Relaxed surfaces of Ag2CuVO4 (Cc)

Miller indices refer to the conventional cell with roughly a = 9.6 Å, b = 4.9 Å, c = 10.2 Å, beta = 117.4°. A slab's termination, or an adsorbate's site, needn't be the most stable one. Unless it was free, the lattice is the bulk crystal's, which may come from another functional.

A (11-1) slab (12 Ag, 6 Cu, 24 O and 6 V atoms), relaxed in r2SCAN with the first 19 atoms held:
48
Lattice="5.3849 0 0 -1.0405 9.3082 0 0 0 27.1714" pbc="T T F"
O 4.78 0.523 11.403
Ag 3.34 4.154 11.524
O 1.53 8.062 11.608
O 1.35 5.279 11.814
Cu 2.622 0.534 12.195
V 1.025 6.753 12.63
O 2.541 2.258 12.891
O -0.688 6.919 12.922
Ag 0.415 3.731 13.127
Ag -0.931 9.301 13.528
Cu 3.861 5.623 13.964
O 1.93 6.754 14.099
O 4.966 2.183 14.435
V 3.279 2.546 14.446
Ag 1.688 8.805 14.832
O 3.023 4.211 14.867
O 2.54 1.569 15.647
Ag 1.1 5.199 15.768
O -0.709 9.107 15.852
O 3.715 7.117 7.446
O 3.372 4.288 7.524
Ag 0.08 3.441 7.671
Cu 3.661 8.765 8.153
V 3.165 5.785 8.37
O 4.649 1.215 8.62
Ag 2.56 2.704 8.798
O 1.476 6.025 8.771
Ag 0.929 8.163 9.246
Cu 0.718 4.675 9.847
O 4.091 5.676 9.832
O 1.768 1.029 9.988
V 0.094 1.465 10.163
O -0.081 3.129 10.611
Ag 3.775 7.682 10.707
O 4.475 6.373 16.117
Cu 0.429 1.593 16.403
V 4.199 7.848 16.953
O 0.363 3.327 17.052
O 2.49 8.106 17.32
Ag 3.687 4.778 17.43
Ag 3.395 1.034 17.902
Cu 1.629 6.667 18.142
O -0.208 7.898 18.354
O 2.839 3.074 18.462
V 1.174 3.532 18.624
O 0.991 5.196 18.999
Ag 0.649 0.572 19.063
O 0.453 2.515 19.758

A (10-1) slab (24 Ag, 12 Cu, 48 O and 12 V atoms), relaxed in r2SCAN with the first 36 atoms held:
96
Lattice="9.823 0 0 4.9115 10.2721 0 0 0 27.2097" pbc="T T F"
Ag 4.843 2.899 11.497
Ag 9.755 2.899 11.497
Ag 7.436 8.035 11.497
Ag 12.347 8.035 11.497
O 3.701 0.843 12.252
O 8.613 0.843 12.252
O 3.666 5.979 12.252
O 8.577 5.979 12.252
Cu 2.66 4.451 12.596
Cu 7.572 4.451 12.596
Cu 4.707 9.587 12.596
Cu 9.618 9.587 12.596
O 1.798 2.817 12.91
O 6.709 2.817 12.91
O 5.569 7.953 12.91
O 10.481 7.953 12.91
V 2.633 1.417 13.507
V 7.545 1.417 13.507
V 4.734 6.553 13.507
V 9.646 6.553 13.507
O 1.466 0.218 13.89
O 6.377 0.218 13.89
O 5.902 5.354 13.89
O 10.813 5.354 13.89
Ag 4.67 3.557 14.384
Ag 9.582 3.557 14.384
Ag 7.609 8.693 14.384
Ag 12.52 8.693 14.384
O 3.489 1.801 14.955
O 8.401 1.801 14.955
O 3.878 6.937 14.955
O 8.789 6.937 14.955
Ag 0.068 0.04 15.713
Ag 4.98 0.04 15.713
Ag 7.299 5.176 15.713
Ag 12.21 5.176 15.713
Ag 2.233 0.602 7.685
Ag 10.028 5.645 7.708
O 11.037 3.54 8.05
O 6.07 3.511 8.144
O 11.07 8.499 8.085
O 6.161 8.769 8.057
O 4.33 0.356 8.408
Cu 5.148 1.991 8.443
O 7.926 5.603 8.431
Cu 7.115 7.254 8.441
Cu 10.02 2.062 8.477
Cu 12.1 7.064 8.494
O 9.12 0.465 8.648
O 3.202 5.492 8.688
V 7.194 4.202 9.201
V 5.016 9.332 9.237
V 10.02 9.269 9.19
V 2.32 4.143 9.273
O 8.431 3.043 9.586
O 3.874 8.09 9.601
O 3.409 2.886 9.72
O 8.821 8.12 9.675
Ag 7.197 1.174 10.066
Ag 5.124 6.283 10.095
Ag 2.143 1.195 10.382
Ag 10.093 6.393 10.367
O 10.839 9.736 10.644
O 6.42 4.62 10.698
O 11.292 4.587 10.72
O 5.835 9.708 10.726
O 11.066 8.299 16.441
O 6.163 3.164 16.469
O 11.057 3.193 16.475
O 6.069 8.347 16.559
Cu 2.206 1.63 16.714
Cu 10.092 6.757 16.695
Cu 7.162 1.633 16.801
Cu 5.092 6.781 16.857
O 3.076 0.035 17.146
O 9.189 5.196 17.124
O 8.006 0 17.181
O 4.284 5.109 17.217
V 9.992 3.788 17.749
V 5.215 3.749 17.826
V 12.111 8.84 17.758
V 7.062 8.999 17.847
O 8.813 2.636 18.108
O 13.265 7.659 18.127
O 4.132 2.526 18.386
O 8.156 7.804 18.416
Ag 5.216 0.696 18.602
Ag 9.793 0.818 18.606
Ag 12.247 5.794 18.573
Ag 7.124 5.975 18.638
O 6.166 4.198 19.128
O 10.901 4.219 19.174
O 11.192 9.205 19.176
O 6.178 9.563 19.175
Ag 2.19 2.208 19.354
Ag 10.064 7.23 19.351

A (11-2) slab (24 Ag, 12 Cu, 48 O and 12 V atoms), relaxed in r2SCAN with the first 36 atoms held:
96
Lattice="10.7698 0 0 2.1045 11.1897 0 0 0 25.208" pbc="T T F"
Ag 5.8 3.293 10.811
Ag 11.185 3.293 10.811
Cu 3.861 5.361 10.867
Cu 9.246 5.361 10.867
O 2.541 1.84 11.151
O 7.926 1.84 11.151
Cu 4.727 11.17 11.161
Cu 10.112 11.17 11.161
O 4.675 9.301 11.293
O 10.06 9.301 11.293
O 3.023 4.397 12.239
O 8.408 4.397 12.239
V 3.279 2.697 12.481
V 8.664 2.697 12.481
O 4.495 6.804 12.539
O 9.88 6.804 12.539
O 4.966 2.356 12.608
O 10.351 2.356 12.608
Ag 2.214 11.176 12.6
Ag 7.599 11.176 12.6
Ag 1.1 5.653 12.698
Ag 6.485 5.653 12.698
V 4.17 8.477 12.735
V 9.555 8.477 12.735
O 2.457 8.742 12.942
O 7.842 8.742 12.942
Ag 2.728 0.022 13.994
Ag 8.113 0.022 13.994
O 2.54 2.248 13.963
O 7.925 2.248 13.963
O 5.075 9.035 14.094
O 10.46 9.035 14.094
Ag 3.56 5.87 14.341
Ag 8.945 5.87 14.341
Cu 1.621 7.938 14.397
Cu 7.006 7.938 14.397
O 1.548 6.521 7.675
O 7.104 10.114 7.712
O 7.012 6.569 7.76
Cu 11.828 8.222 7.775
Cu 7.095 8.35 7.811
O 11.267 9.905 7.806
O 10.111 1.29 7.938
Cu 11.197 2.638 8.332
O 3.289 10.23 8.262
Ag 2.607 0.63 8.406
O 4.606 1.554 8.481
V 12.471 10.867 8.577
Ag 8.297 2.436 8.814
V 5.406 0.088 8.942
O 1.393 4.059 8.885
O 6.766 4.106 9.047
Ag 4.065 8.246 8.988
Ag 9.445 8.658 9.04
O 7.067 0.251 9.124
Ag 3.542 3.349 9.138
V 11.771 5.792 9.112
V 6.461 5.789 9.167
O 10.111 6.102 9.397
O 4.735 6.151 9.404
O 12.241 10.831 10.273
O 1.917 6.356 10.469
O 7.33 6.384 10.549
Ag 12.316 8.543 10.55
Ag 6.93 8.553 10.537
O 6.851 10.798 10.49
Cu 5.832 2.583 14.639
O 5.668 4.449 14.679
O 11.083 4.458 14.734
O 5.825 0.678 14.77
Cu 11.219 2.584 14.818
O 0.437 0.743 15.159
O 6.276 6.959 15.808
O 11.57 7.081 15.819
V 6.468 5.233 16.038
Ag 9.111 8.251 15.969
O 8.142 4.819 16.059
O 2.714 4.92 16.137
V 1.047 5.331 16.07
Ag 8.814 2.638 16.162
Ag 3.338 2.79 16.215
O 7.326 9.559 16.205
V 5.149 0.052 16.252
O 3.555 0.579 16.33
Ag 4.775 8.358 16.444
V 0.477 0.078 16.782
O 3.227 9.715 16.786
Ag 11.617 8.929 16.868
O 11.655 11.031 17.331
Cu 7.869 0.372 17.384
Ag 6.004 2.719 17.515
O 5.769 4.769 17.491
O 11.06 4.968 17.515
O 6.116 0.634 17.665
Ag 0.604 2.951 17.715
O 1.215 1.023 17.956

A (31-2) slab (16 Ag, 8 Cu, 32 O and 8 V atoms), relaxed in r2SCAN with the first 32 atoms held:
64
Lattice="8.7888 0 0 -2.0099 9.148 0 0 0 26.1406" pbc="T T F"
O 5.277 7.2 10.923
O 1.935 6.349 11.217
O -0.563 7.701 11.268
O 1.86 9.144 11.279
Ag 4.468 9.137 11.553
V 6.78 3.095 11.656
Cu 7.152 6.241 11.692
Ag 0.66 0.832 11.807
Ag 0.674 4.603 11.813
V 1.083 7.699 11.847
Cu 3.419 1.702 11.912
Ag 3.935 5.417 11.88
O 6.156 4.681 11.988
O 5.675 1.942 12.283
O -0.497 2.865 12.455
O 2.808 3.331 12.572
O 1.16 7.613 13.569
O 8.541 0.41 13.925
O 6.607 6.763 13.863
O 4.109 8.115 13.914
Ag 2.361 0.403 14.199
V 2.663 3.509 14.302
Cu 3.035 6.655 14.338
Ag 5.332 1.246 14.453
Ag 5.346 5.017 14.459
Ag -0.182 5.831 14.526
V 5.755 8.113 14.493
Cu 8.091 2.116 14.558
O 2.039 5.095 14.634
O 1.557 2.356 14.929
O 4.175 3.279 15.101
O 7.479 3.745 15.218
O 2.136 2.449 7.392
O 5.903 8.683 8.591
O 5.99 5.843 8.65
O 3.459 7.301 8.742
V 2.004 2.705 8.965
Cu 2.411 5.825 9.102
Ag -0.609 8.416 9.054
Ag 4.919 0.551 9.198
Ag 4.738 4.16 9.206
Ag -0.752 5.179 9.21
V 5.133 7.252 9.193
Cu 7.578 1.207 9.338
O 1.304 4.355 9.27
O 0.921 1.499 9.628
O 3.608 2.419 9.71
O 6.959 2.852 9.937
O 5.863 8.073 16.222
O 4.58 0.798 16.594
O 0.049 8.642 16.642
Cu 5.002 2.866 16.701
O 2.674 7.075 16.665
Ag 7.027 0.811 16.912
Cu -0.932 7.107 16.892
V 7.52 3.948 16.974
Ag 4.667 6.085 16.977
Ag 1.022 1.462 17.073
Ag 1.402 5.417 17.132
V 1.777 8.525 17.219
O 6.937 5.565 17.299
O 0.321 3.605 17.533
O 6.488 2.815 17.794
O 1.799 8.574 18.814
